Relaxed structures: P-4m2 Si3Ge(112) [diamond structure (110)] on F-43m InSb(110)

2 cells of Si3Ge(112) on 3 of InSb(110), with [11-1] along [1-1-2]; the film is strained by +3.3% and +3.1% in the plane and −1.6% along its normal. The learned potential PET-MAD placed the film on the substrate, for up to three pairs of terminations. DFT then relaxed up to 6 Å on each side of the interface, with the rest of the substrate held and the rest of the film rigid, and the same atoms of each slab alone.

The interface (Ge24H8In30Sb30Si72), relaxed in r2SCAN+rVV10:
164
Lattice="4.6157 6.5275 0 -9.2313 6.5275 0 0 0 60.48" pbc="T T F"
Sb -4.616 5.098 7.526
Sb 0 5.098 7.526
Sb -4.616 11.625 7.526
In -2.311 3.734 8.344
In 2.305 3.734 8.344
In -2.311 10.262 8.344
In -4.609 6.472 10.027
In 0.006 6.472 10.027
In -4.609 13 10.027
Sb -6.917 8.11 10.122
Sb -2.302 8.11 10.122
Sb 2.314 8.11 10.122
In -2.308 3.264 12.396
In 2.308 3.264 12.396
Sb -4.616 4.896 12.396
Sb 0 4.896 12.396
In -2.308 9.791 12.396
Sb -4.616 11.423 12.396
In 0 0 14.704
Sb -2.308 1.632 14.704
In -4.616 6.527 14.704
In 0 6.527 14.704
Sb -6.924 8.159 14.704
Sb -2.308 8.159 14.704
In -2.308 3.264 17.012
In 2.308 3.264 17.012
Sb -4.616 4.896 17.012
Sb 0 4.896 17.012
In -2.308 9.791 17.012
Sb -4.616 11.423 17.012
In 0 0 19.319
Sb -2.308 1.632 19.319
In -4.616 6.527 19.319
In 0 6.527 19.319
Sb -6.924 8.159 19.319
Sb -2.308 8.159 19.319
In -2.308 3.264 21.627
In 2.308 3.264 21.627
Sb -4.616 4.896 21.627
Sb 0 4.896 21.627
In -2.308 9.791 21.627
Sb -4.616 11.423 21.627
In 0 0 23.935
Sb -2.308 1.632 23.935
In -4.616 6.527 23.935
In 0 6.527 23.935
Sb -6.924 8.159 23.935
Sb -2.308 8.159 23.935
Sb -4.652 4.811 26.129
Sb -4.735 11.377 26.129
In 2.15 3.277 26.183
In -2.394 9.837 26.183
Sb -0.079 4.921 26.329
In -2.341 3.198 26.383
Sb -2.144 7.955 28.205
In -4.476 6.343 28.445
Sb -6.672 8.119 28.386
In -8.626 6.108 28.464
Sb -2.568 1.874 29.018
In 0.145 5.87 29.017
Si 2.046 5.002 30.683
Si -4.317 5.149 30.746
Si -1.934 8.311 30.738
Si -0.464 1.734 30.831
Ge -1.957 5.861 30.847
Ge -7.339 9.114 30.75
Si 0.279 9.306 30.806
Si -4.946 12.408 30.833
Si -5.742 5.898 32.535
Si -5.836 8.29 32.532
Ge -3.482 9.169 32.46
Si -3.444 11.612 32.523
Ge 1.147 5.876 32.743
Si -1.231 2.648 32.835
Si 1.183 8.343 32.757
Si -1.105 5.028 32.864
Si -4.647 5.094 34.514
Si -2.389 8.33 34.519
Si -6.891 9.152 34.521
Ge -4.57 12.397 34.536
Si 0.079 1.784 34.579
Si 2.364 5.039 34.603
Si -2.377 5.918 34.604
Ge -0.094 9.173 34.592
Ge -1.17 2.639 36.479
Si -1.143 5.087 36.456
Ge -5.785 5.903 36.479
Si 1.137 5.891 36.469
Si 1.157 8.305 36.491
Si -5.758 8.35 36.456
Si -3.478 9.155 36.469
Si -3.459 11.569 36.491
Si -0.003 1.77 38.4
Si -4.618 5.034 38.4
Si 2.314 5.079 38.364
Ge -2.329 5.896 38.388
Si -2.302 8.343 38.364
Si -0.022 9.147 38.377
Ge -6.945 9.159 38.388
Si -4.638 12.411 38.377
Si -1.181 2.612 40.285
Si -1.162 5.026 40.308
Si -5.797 5.876 40.285
Ge 1.127 5.888 40.296
Si -5.778 8.29 40.308
Si 1.154 8.335 40.272
Ge -3.488 9.152 40.296
Si -3.461 11.599 40.272
Si -0.005 1.8 42.181
Si 2.294 5.019 42.216
Si -4.621 5.064 42.181
Si -2.341 5.868 42.194
Si -2.321 8.282 42.216
Si -6.956 9.132 42.194
Ge -0.032 9.144 42.204
Ge -4.648 12.408 42.204
Ge -1.191 2.609 44.113
Si -1.164 5.056 44.089
Ge -5.807 5.873 44.113
Si 1.116 5.861 44.102
Si -5.78 8.32 44.089
Si 1.135 8.275 44.124
Si -3.5 9.124 44.102
Si -3.481 11.539 44.124
Si -0.024 1.74 46.033
Si -4.64 5.003 46.033
Si 2.292 5.048 45.997
Ge -2.351 5.865 46.021
Si -2.324 8.312 45.997
Ge -6.966 9.129 46.021
Si -0.044 9.117 46.01
Si -4.659 12.381 46.01
Si -1.192 2.592 47.914
Si -1.182 5.002 47.942
Si -5.807 5.855 47.914
Ge 1.11 5.867 47.927
Si -5.797 8.265 47.942
Si 1.147 8.317 47.9
Ge -3.505 9.131 47.927
Si -3.468 11.581 47.9
Si -0.002 1.783 49.804
Si -4.618 5.046 49.804
Si 2.295 4.998 49.84
Si -2.359 5.863 49.812
Si -2.321 8.262 49.84
Si -6.974 9.127 49.812
Ge -0.041 9.133 49.833
Ge -4.657 12.397 49.833
Ge -1.213 2.631 51.682
Si -1.154 5.044 51.664
Ge -5.829 5.894 51.682
Si 1.084 5.864 51.666
Si 1.173 8.241 51.694
Si -5.769 8.308 51.664
Si -3.532 9.128 51.666
Si -3.443 11.505 51.694
H 1.708 5.391 52.939
H -1.799 5.509 52.928
H -2.907 8.654 52.939
H -6.415 8.772 52.928
H -0.516 2.165 52.973
H -5.132 5.428 52.973
H 0.514 8.705 52.954
H -4.101 11.969 52.954

The strained slab of P-4m2 Si3Ge(112) [diamond structure (110)] alone (Ge24H8Si72), relaxed in r2SCAN+rVV10:
104
Lattice="4.6157 6.5275 0 -9.2313 6.5275 0 0 0 35.84" pbc="T T F"
Ge -2.22 5.788 6.759
Ge -6.836 9.052 6.759
Si -0.023 9.182 7.003
Si -4.639 12.446 7.003
Si 2.599 4.814 7.54
Si -2.017 8.078 7.54
Si 0.284 1.643 7.564
Si -4.332 4.907 7.564
Si -1.242 2.709 8.913
Si -1.23 5.088 8.883
Ge 1.04 5.932 8.883
Si -5.858 5.973 8.913
Si -5.846 8.352 8.883
Si 1.167 8.35 8.85
Ge -3.576 9.196 8.883
Si -3.449 11.614 8.85
Si 0.022 1.813 10.768
Si 2.303 5.045 10.804
Si -4.594 5.077 10.768
Si -2.331 5.903 10.799
Si -2.312 8.309 10.804
Si -6.947 9.167 10.799
Ge -0.013 9.152 10.794
Ge -4.628 12.416 10.794
Ge -1.174 2.641 12.717
Si -1.147 5.088 12.693
Ge -5.79 5.905 12.717
Si 1.133 5.893 12.706
Si 1.152 8.307 12.729
Si -5.763 8.352 12.693
Si -3.483 9.156 12.706
Si -3.464 11.571 12.729
Si -0.007 1.772 14.637
Si -4.623 5.035 14.637
Si 2.309 5.08 14.602
Ge -2.333 5.897 14.625
Si -2.307 8.344 14.602
Si -0.027 9.149 14.614
Ge -6.949 9.161 14.625
Si -4.642 12.413 14.614
Si -1.186 2.614 16.523
Si -1.167 5.028 16.545
Si -5.801 5.878 16.523
Ge 1.123 5.89 16.533
Si -5.782 8.292 16.545
Si 1.15 8.337 16.51
Ge -3.493 9.153 16.533
Si -3.466 11.6 16.51
Si -0.009 1.801 18.418
Si -4.625 5.065 18.418
Si -2.345 5.87 18.431
Si -6.961 9.134 18.431
Ge -0.036 9.146 18.442
Ge -4.652 12.409 18.442
Si 2.29 5.02 18.454
Si -2.326 8.284 18.454
Si -1.169 5.058 20.327
Si 1.111 5.862 20.339
Si -5.784 8.321 20.327
Si -3.504 9.126 20.339
Ge -1.196 2.611 20.35
Ge -5.811 5.874 20.35
Si 1.13 8.276 20.362
Si -3.485 11.54 20.362
Si 2.288 5.05 22.235
Si -2.328 8.314 22.235
Si -0.048 9.118 22.248
Si -4.664 12.382 22.248
Si -0.029 1.741 22.27
Si -4.644 5.005 22.27
Ge -2.355 5.867 22.258
Ge -6.971 9.13 22.258
Si 1.143 8.318 24.137
Si -3.473 11.582 24.137
Si -1.196 2.593 24.151
Si -1.186 5.003 24.18
Si -5.812 5.857 24.151
Ge 1.106 5.869 24.164
Si -5.802 8.267 24.18
Ge -3.51 9.133 24.164
Si -0.007 1.784 26.041
Si -4.622 5.048 26.041
Si -2.363 5.865 26.05
Si -6.979 9.129 26.05
Si 2.29 5 26.077
Si -2.326 8.264 26.077
Ge -0.046 9.134 26.07
Ge -4.661 12.398 26.07
Ge -1.218 2.632 27.919
Si -1.158 5.045 27.901
Ge -5.833 5.896 27.919
Si 1.079 5.866 27.904
Si 1.168 8.243 27.932
Si -5.774 8.309 27.901
Si -3.536 9.13 27.904
Si -3.447 11.506 27.932
H -0.521 2.166 29.21
H -5.136 5.43 29.21
H 1.704 5.392 29.177
H -1.804 5.51 29.166
H -2.912 8.656 29.177
H 0.51 8.707 29.191
H -6.419 8.774 29.166
H -4.106 11.97 29.191
